Relaxed structures from a DFT study of C on Ga's site at the perfect screw dislocation in GaAs (F-43m)

They can include metastable forms and reference structures, such as a clean host or a free molecule. Learned potentials proposed many of the starting structures, and made any amorphous part.

The defect in the dipole's cell (As288CGa287, charge +1), relaxed in r2SCAN:
576
Lattice="21.2493 -19.6576 2.0034 20.655 19.6576 -2.0062 0 0 16.0337" pbc="T T T"
Ga 30.109 10.221 -0.979
As 13.839 9.352 -0.751
As 27.785 9.435 -0.76
Ga 13.835 6.895 -0.681
As 25.464 6.189 -0.574
Ga 16.153 10.184 -0.598
Ga 23.122 10.262 -0.573
As 16.15 12.64 -0.559
Ga 25.432 13.551 -0.596
As 18.507 6.127 -0.51
Ga 20.815 6.97 -0.496
As 20.808 9.424 -0.533
As 23.114 12.717 -0.508
Ga 18.46 13.479 -0.471
Ga 18.536 3.675 -0.369
As 18.435 15.933 -0.321
Ga 20.736 16.786 -0.293
Ga 40.713 0.404 0.03
As 20.652 19.235 -0.029
Ga 5.788 0.48 0.113
As 25.777 -3.568 0.379
Ga 14.124 -2.957 0.379
As 5.688 2.921 0.385
Ga 36.007 3.636 0.43
Ga 28.123 -2.713 0.459
As 33.683 2.798 0.615
Ga 8.003 3.695 0.619
As 11.856 -3.888 0.691
As 8.009 6.162 0.731
As 30.404 -6.931 0.832
Ga 11.813 -6.304 0.769
Ga 31.288 6.918 0.881
As 10.334 9.405 0.978
As 31.29 9.381 0.969
As 9.462 -6.981 1.116
Ga 10.329 6.941 1.059
Ga 32.704 -6.107 1.187
Ga 28.914 3.687 1.237
As 28.966 6.14 1.175
Ga 12.662 10.185 1.202
As 32.668 -3.602 1.269
As 12.725 2.783 1.326
Ga 26.618 10.267 1.28
As 15.014 6.094 1.368
Ga 24.294 7.001 1.438
As 17.321 9.382 1.422
As 24.295 9.454 1.415
As 26.619 12.729 1.359
Ga 14.976 13.458 1.429
Ga 7.041 -2.773 1.527
Ga 15.028 3.635 1.514
As 21.985 6.161 1.516
Ga 17.328 6.926 1.47
Ga 19.633 10.22 1.472
As 19.623 12.675 1.526
Ga 21.933 13.516 1.521
As 4.74 -3.647 1.585
Ga 35.012 -2.906 1.59
As 26.617 2.939 1.571
Ga 22.005 3.709 1.648
As 10.713 -0.572 1.659
As 19.707 2.853 1.671
As 21.898 15.968 1.682
Ga 26.773 0.511 1.811
As 34.852 -0.46 1.934
As 24.477 -0.375 1.942
Ga 12.947 0.367 1.914
As 17.51 -0.452 2.017
Ga 2.279 0.437 2.005
Ga 19.802 0.407 1.958
Ga 37.2 0.382 2.021
As 6.957 -0.337 2.096
As 20.005 -16.804 2.293
Ga 22.311 -15.952 2.307
As 22.225 -3.674 2.281
Ga 17.573 -2.903 2.269
Ga 24.53 -2.818 2.314
As 22.286 -13.496 2.443
As 19.936 -6.977 2.437
Ga 22.249 -6.131 2.44
As 15.273 -3.756 2.399
As 37.171 2.822 2.39
Ga 4.534 3.729 2.406
Ga 17.634 -12.732 2.487
Ga 24.598 -12.658 2.515
As 17.626 -10.277 2.539
As 24.597 -10.197 2.545
Ga 19.942 -9.434 2.488
Ga 15.28 -6.211 2.534
As 15.313 -13.569 2.589
As 26.917 -6.891 2.604
As 29.274 -3.607 2.628
Ga 10.613 -2.919 2.61
Ga 26.91 -9.355 2.676
As 9.175 3.01 2.721
Ga 32.52 3.648 2.746
Ga 12.963 -9.493 2.751
As 12.969 -7.041 2.768
Ga 29.247 -6.097 2.784
As 32.475 6.104 2.832
Ga 30.114 10.231 3.025
Ga 9.075 0.604 3.067
As 11.521 6.108 3.132
As 33.912 -7.014 3.186
Ga 8.29 -6.107 3.183
As 30.146 3.013 3.23
Ga 11.523 3.64 3.226
Ga 27.79 6.966 3.23
As 27.792 9.429 3.244
Ga 13.838 6.92 3.329
As 13.828 9.383 3.259
As 8.315 -3.636 3.36
Ga 31.564 -2.95 3.377
As 25.463 6.192 3.436
Ga 16.148 10.193 3.408
Ga 23.117 10.256 3.435
As 16.141 12.65 3.446
Ga 25.427 13.543 3.404
As 18.498 6.117 3.498
Ga 20.808 6.962 3.513
As 20.803 9.417 3.475
As 23.11 12.71 3.498
Ga 18.453 13.486 3.537
As 36.212 -3.742 3.569
Ga 3.545 -2.837 3.649
As 16.214 2.814 3.579
Ga 18.524 3.661 3.639
Ga 25.452 3.749 3.578
Ga 38.518 -2.9 3.7
As 23.167 2.892 3.674
As 18.423 15.941 3.689
Ga 20.726 16.792 3.72
Ga 29.882 0.736 3.829
Ga 23.28 0.447 3.918
As 3.384 -0.398 3.991
As 20.993 -0.418 3.969
As 27.793 -0.388 3.953
As 38.447 -0.449 3.956
Ga 16.267 0.374 3.96
Ga 40.745 0.405 4.005
As 20.634 19.24 3.997
As 13.94 -0.484 4.065
Ga 5.652 0.436 4.076
Ga 33.93 0.41 4.098
As 23.48 -16.772 4.287
Ga 18.832 -15.994 4.33
As 18.746 -3.722 4.285
Ga 21.046 -2.867 4.252
Ga 18.768 -6.177 4.435
As 25.692 -3.642 4.397
Ga 14.08 -2.929 4.384
As 5.708 2.905 4.394
As 18.802 -13.538 4.471
As 25.761 -13.474 4.526
Ga 21.116 -12.696 4.456
As 21.107 -10.238 4.495
Ga 23.422 -9.4 4.533
As 16.458 -7.02 4.524
As 23.412 -6.941 4.473
Ga 28.012 -2.843 4.514
As 31.735 -0.619 4.486
Ga 36.007 3.647 4.46
Ga 14.151 -12.76 4.642
Ga 16.461 -9.474 4.561
Ga 25.726 -6.105 4.567
Ga 28.074 -12.655 4.697
As 14.147 -10.311 4.708
As 28.075 -10.2 4.703
As 11.747 -3.67 4.675
As 33.695 2.807 4.658
Ga 7.996 3.83 4.679
Ga 11.761 -6.156 4.767
As 7.986 6.253 4.755
Ga 30.402 -9.428 4.933
As 30.414 -6.97 4.852
Ga 31.291 6.942 4.904
As 10.337 9.41 4.992
As 31.29 9.399 4.978
As 9.453 -6.961 5.128
Ga 10.332 6.951 5.067
Ga 32.768 -6.31 5.199
As 28.96 6.178 5.222
Ga 12.666 10.175 5.249
As 32.816 -3.89 5.294
Ga 26.609 10.27 5.279
As 12.719 2.735 5.365
Ga 28.921 3.735 5.353
As 15.007 6.081 5.377
As 17.317 9.381 5.428
As 24.29 9.452 5.422
As 26.605 12.725 5.364
Ga 7.06 -2.815 5.501
Ga 15.025 3.614 5.532
As 21.982 6.158 5.523
Ga 17.322 6.921 5.479
Ga 24.29 7 5.451
Ga 19.632 10.221 5.48
As 19.623 12.678 5.532
Ga 14.983 13.443 5.454
Ga 21.937 13.521 5.527
As 4.745 -3.661 5.585
Ga 35.086 -2.953 5.602
As 26.619 2.923 5.582
Ga 9.039 0.552 5.675
As 19.702 2.853 5.677
Ga 21.998 3.706 5.662
As 21.905 15.976 5.687
Ga 19.796 0.404 5.925
Ga 26.627 0.488 5.92
As 17.511 -0.458 5.959
As 35.149 -0.503 5.963
As 6.829 -0.393 6.028
As 24.367 -0.393 5.989
Ga 37.393 0.382 6.035
Ga 12.855 0.328 6.129
Ga 2.276 0.436 6.052
As 20.008 -16.807 6.298
Ga 22.312 -15.961 6.311
As 22.2 -3.686 6.299
Ga 17.565 -2.906 6.261
Ga 24.499 -2.836 6.344
As 22.286 -13.505 6.45
As 15.266 -3.76 6.379
As 37.202 2.815 6.394
Ga 4.53 3.726 6.39
Ga 17.638 -12.728 6.502
Ga 24.598 -12.667 6.525
Ga 19.939 -9.437 6.501
As 19.926 -6.982 6.452
Ga 15.281 -6.213 6.529
Ga 22.236 -6.141 6.455
As 15.322 -13.559 6.612
As 17.626 -10.274 6.554
As 24.587 -10.212 6.553
As 26.896 -6.937 6.609
As 29.232 -3.683 6.622
Ga 12.964 -9.481 6.729
Ga 26.905 -9.396 6.681
As 12.963 -7.028 6.716
As 9.169 2.868 6.654
Ga 29.22 -6.143 6.79
Ga 10.612 -3.019 6.822
Ga 32.435 3.648 6.787
As 32.464 6.108 6.848
As 31.682 -0.645 7.011
Ga 30.109 10.232 7.04
As 10.7 -0.593 7.081
As 11.505 6.103 7.137
Ga 8.271 -6.116 7.202
Ga 31.576 -3.075 7.2
Ga 11.479 3.639 7.203
Ga 27.762 7.023 7.245
As 33.917 -7.033 7.268
As 30.118 2.867 7.291
Ga 13.834 6.897 7.342
As 13.835 9.354 7.28
As 27.778 9.464 7.252
As 8.274 -3.658 7.399
As 25.457 6.189 7.445
Ga 16.151 10.182 7.422
Ga 23.121 10.265 7.444
Ga 25.433 13.547 7.418
As 18.507 6.126 7.507
Ga 20.816 6.968 7.523
As 20.808 9.423 7.484
As 16.146 12.639 7.465
As 23.113 12.719 7.508
Ga 18.456 13.479 7.55
As 36.221 -3.763 7.613
As 16.239 2.818 7.596
Ga 25.462 3.739 7.598
Ga 38.518 -2.908 7.726
Ga 3.557 -2.83 7.653
As 23.162 2.891 7.686
Ga 18.535 3.673 7.651
As 18.429 15.933 7.707
Ga 20.73 16.786 7.73
As 27.757 -0.404 7.94
Ga 33.836 0.324 7.902
As 38.459 -0.461 8.032
As 3.477 -0.386 8.011
As 20.911 -0.421 7.989
Ga 16.439 0.382 7.964
Ga 23.19 0.444 7.95
Ga 40.737 0.402 8.048
As 20.645 19.234 8.006
As 14.196 -0.504 8.052
Ga 5.784 0.479 8.132
As 23.473 -16.771 8.301
Ga 18.845 -15.986 8.341
As 18.718 -3.721 8.294
Ga 21.017 -2.87 8.263
Ga 29.954 0.561 8.275
Ga 18.751 -6.176 8.445
As 25.684 -3.665 8.4
Ga 14.128 -2.954 8.395
As 5.686 2.92 8.403
Ga 35.983 3.612 8.449
As 18.811 -13.535 8.481
As 25.762 -13.476 8.539
Ga 21.122 -12.697 8.463
As 21.107 -10.243 8.504
Ga 23.42 -9.406 8.543
As 16.441 -7.014 8.535
As 23.406 -6.952 8.482
Ga 27.991 -2.825 8.495
Ga 16.45 -9.47 8.572
Ga 25.718 -6.12 8.571
As 33.673 2.734 8.62
Ga 8.002 3.694 8.638
Ga 14.137 -12.743 8.654
Ga 28.069 -12.638 8.743
As 14.127 -10.283 8.718
As 28.073 -10.189 8.731
As 11.858 -3.884 8.707
Ga 11.816 -6.298 8.786
As 8.007 6.161 8.751
Ga 30.406 -9.424 8.949
As 30.405 -6.962 8.861
Ga 31.288 6.957 8.916
As 10.334 9.401 9.002
As 31.294 9.411 8.993
As 9.463 -6.972 9.131
Ga 10.328 6.939 9.08
Ga 32.719 -6.181 9.223
As 28.943 6.246 9.215
Ga 12.659 10.189 9.241
As 32.714 -3.713 9.317
As 12.726 2.784 9.345
Ga 28.939 3.826 9.281
Ga 26.617 10.272 9.306
As 15.015 6.094 9.39
As 17.321 9.382 9.442
As 24.294 9.459 9.432
As 26.62 12.733 9.378
Ga 7.041 -2.774 9.544
Ga 15.028 3.635 9.534
As 21.986 6.16 9.536
Ga 17.329 6.926 9.489
Ga 24.294 7.008 9.458
Ga 19.634 10.22 9.49
As 19.622 12.675 9.546
Ga 14.972 13.456 9.457
Ga 21.933 13.516 9.539
As 4.741 -3.649 9.601
Ga 35.035 -2.937 9.606
As 26.653 2.907 9.574
As 10.716 -0.57 9.675
As 19.705 2.853 9.693
Ga 22.003 3.706 9.675
As 21.895 15.967 9.702
As 34.912 -0.497 9.944
Ga 12.952 0.368 9.932
Ga 26.596 0.44 9.894
As 17.506 -0.451 10.043
As 24.333 -0.396 9.986
Ga 2.273 0.435 10.032
Ga 19.796 0.408 9.994
Ga 37.225 0.368 10.034
As 6.956 -0.338 10.113
As 20.009 -16.806 10.313
Ga 22.312 -15.954 10.327
As 22.188 -3.693 10.299
Ga 17.574 -2.903 10.292
Ga 24.482 -2.836 10.334
As 15.274 -3.752 10.419
As 37.168 2.81 10.403
Ga 4.534 3.73 10.426
As 22.284 -13.5 10.462
Ga 17.629 -12.742 10.507
Ga 24.595 -12.664 10.535
Ga 19.934 -9.445 10.507
As 19.921 -6.989 10.456
Ga 22.229 -6.146 10.46
As 15.312 -13.583 10.606
As 17.62 -10.285 10.557
As 24.591 -10.206 10.563
As 26.906 -6.91 10.617
Ga 15.284 -6.205 10.554
As 29.261 -3.63 10.606
Ga 10.616 -2.917 10.627
Ga 26.903 -9.365 10.695
As 9.175 3.011 10.739
Ga 32.471 3.64 10.746
Ga 12.97 -9.476 10.773
As 12.973 -7.028 10.787
Ga 29.231 -6.096 10.794
Ga 30.061 0.585 10.816
As 32.479 6.1 10.843
Ga 9.076 0.605 11.083
Ga 30.114 10.24 11.052
As 33.905 -7.011 11.248
Ga 8.292 -6.105 11.202
As 30.132 2.981 11.214
Ga 11.523 3.64 11.245
As 11.521 6.109 11.152
Ga 31.559 -2.868 11.315
Ga 27.785 6.989 11.283
As 13.829 9.385 11.288
As 27.789 9.447 11.281
As 8.318 -3.634 11.377
Ga 13.838 6.921 11.352
Ga 16.149 10.195 11.43
Ga 25.429 13.541 11.425
As 18.5 6.116 11.517
As 25.463 6.195 11.451
Ga 20.81 6.962 11.53
As 20.805 9.416 11.492
Ga 23.119 10.256 11.454
As 16.14 12.651 11.471
As 23.112 12.71 11.515
As 36.199 -3.747 11.612
As 16.216 2.812 11.599
Ga 25.474 3.748 11.553
Ga 18.452 13.487 11.558
Ga 38.502 -2.903 11.73
Ga 3.544 -2.84 11.667
As 23.182 2.892 11.694
Ga 18.524 3.66 11.661
As 18.417 15.942 11.713
Ga 20.721 16.791 11.74
As 27.929 -0.312 11.844
As 38.414 -0.453 12.005
As 3.384 -0.4 12.013
As 20.983 -0.418 12.019
Ga 16.268 0.373 11.986
Ga 23.265 0.446 11.988
Ga 40.719 0.4 12.041
As 20.627 19.239 12.022
As 13.941 -0.484 12.086
Ga 33.823 0.318 12.053
Ga 5.653 0.436 12.095
As 31.6 -0.589 12.244
As 23.479 -16.773 12.308
Ga 18.825 -15.998 12.346
As 18.745 -3.723 12.31
Ga 21.045 -2.867 12.281
As 25.684 -3.635 12.392
Ga 14.082 -2.928 12.405
Ga 27.972 -2.742 12.414
As 5.709 2.905 12.413
As 18.8 -13.542 12.491
As 25.762 -13.473 12.546
Ga 21.114 -12.697 12.475
As 21.105 -10.24 12.514
Ga 23.419 -9.398 12.549
As 16.458 -7.021 12.544
As 23.41 -6.939 12.488
Ga 18.767 -6.177 12.457
Ga 35.982 3.625 12.468
Ga 16.461 -9.475 12.579
Ga 25.723 -6.095 12.571
As 33.679 2.746 12.626
Ga 14.147 -12.761 12.654
Ga 28.075 -12.651 12.716
As 14.149 -10.312 12.726
As 28.076 -10.195 12.722
As 11.748 -3.666 12.695
Ga 7.997 3.833 12.697
Ga 11.762 -6.152 12.788
As 7.988 6.257 12.773
As 30.409 -6.953 12.862
Ga 31.281 6.926 12.911
Ga 30.402 -9.413 12.95
As 10.336 9.421 13.007
As 31.29 9.386 12.996
Ga 10.332 6.96 13.084
As 9.454 -6.954 13.15
Ga 32.74 -6.224 13.24
As 28.973 6.118 13.244
As 32.743 -3.787 13.321
Ga 28.97 3.639 13.314
Ga 12.659 10.2 13.267
Ga 26.609 10.271 13.311
As 12.719 2.733 13.383
As 15.009 6.076 13.393
As 17.321 9.379 13.445
As 24.291 9.451 13.442
As 26.605 12.726 13.391
Ga 7.062 -2.815 13.518
Ga 15.025 3.611 13.55
As 21.983 6.16 13.542
Ga 17.323 6.92 13.496
Ga 24.291 6.998 13.464
Ga 19.634 10.22 13.496
As 19.628 12.677 13.548
Ga 14.976 13.457 13.474
Ga 21.94 13.52 13.544
As 4.748 -3.663 13.603
Ga 35.034 -2.946 13.633
As 26.637 2.941 13.568
Ga 9.04 0.552 13.69
As 19.708 2.852 13.696
Ga 22.006 3.708 13.672
As 21.909 15.975 13.701
Ga 26.808 0.517 13.841
As 17.512 -0.459 13.988
As 35.018 -0.497 14.002
As 6.832 -0.394 14.044
As 24.501 -0.364 14.009
Ga 19.797 0.404 13.964
Ga 12.851 0.327 14.148
Ga 2.272 0.436 14.071
Ga 37.294 0.369 14.072
As 20.002 -16.808 14.316
Ga 22.307 -15.961 14.33
As 22.23 -3.67 14.32
Ga 17.567 -2.907 14.285
As 15.267 -3.763 14.4
Ga 24.535 -2.804 14.352
As 37.186 2.814 14.408
Ga 4.531 3.729 14.406
As 22.287 -13.504 14.468
Ga 17.629 -12.735 14.52
Ga 24.598 -12.661 14.544
Ga 19.941 -9.433 14.52
As 19.938 -6.976 14.472
Ga 15.28 -6.217 14.549
Ga 22.251 -6.127 14.474
As 15.312 -13.577 14.623
As 17.626 -10.278 14.571
As 24.59 -10.203 14.569
As 26.901 -6.918 14.616
As 29.19 -3.646 14.562
Ga 12.962 -9.489 14.745
Ga 26.906 -9.38 14.697
As 12.962 -7.034 14.735
As 9.17 2.868 14.67
Ga 32.435 3.532 14.742
Ga 29.217 -6.107 14.79
Ga 10.611 -3.02 14.841
As 32.424 6.024 14.847
As 10.697 -0.594 15.099
As 31.413 -0.35 15.078
Ga 8.27 -6.115 15.223
Ga 31.448 -2.873 15.183
Ga 11.478 3.64 15.219
As 11.506 6.104 15.152
As 33.905 -6.998 15.284
As 30.083 2.6 15.322
Ga 27.784 6.984 15.252
As 8.274 -3.658 15.418
As 36.201 -3.747 15.633
As 16.239 2.817 15.612
Ga 25.465 3.742 15.574
Ga 38.503 -2.904 15.746
Ga 3.56 -2.829 15.668
C 29.953 0.652 15.696
As 23.173 2.89 15.696
As 28.163 -0.192 15.876
Ga 33.725 0.42 15.948
As 38.422 -0.457 16.048
As 3.483 -0.385 16.023
As 20.966 -0.414 16.008
Ga 16.43 0.381 15.983
Ga 23.268 0.443 15.953
As 14.19 -0.507 16.07
As 23.473 -16.769 16.318
As 18.733 -3.719 16.313
Ga 21.037 -2.863 16.28
Ga 18.837 -15.988 16.355
As 18.811 -13.533 16.496
Ga 21.125 -12.687 16.479
As 21.122 -10.227 16.521
As 23.446 -6.91 16.499
Ga 18.755 -6.177 16.462
As 25.765 -13.471 16.555
Ga 16.44 -9.485 16.587
Ga 23.438 -9.377 16.559
As 16.44 -7.024 16.552
Ga 25.769 -6.055 16.582
Ga 14.108 -12.787 16.662
As 14.113 -10.315 16.731
As 28.078 -10.176 16.745
Ga 28.073 -12.629 16.759
Ga 30.409 -9.402 16.962
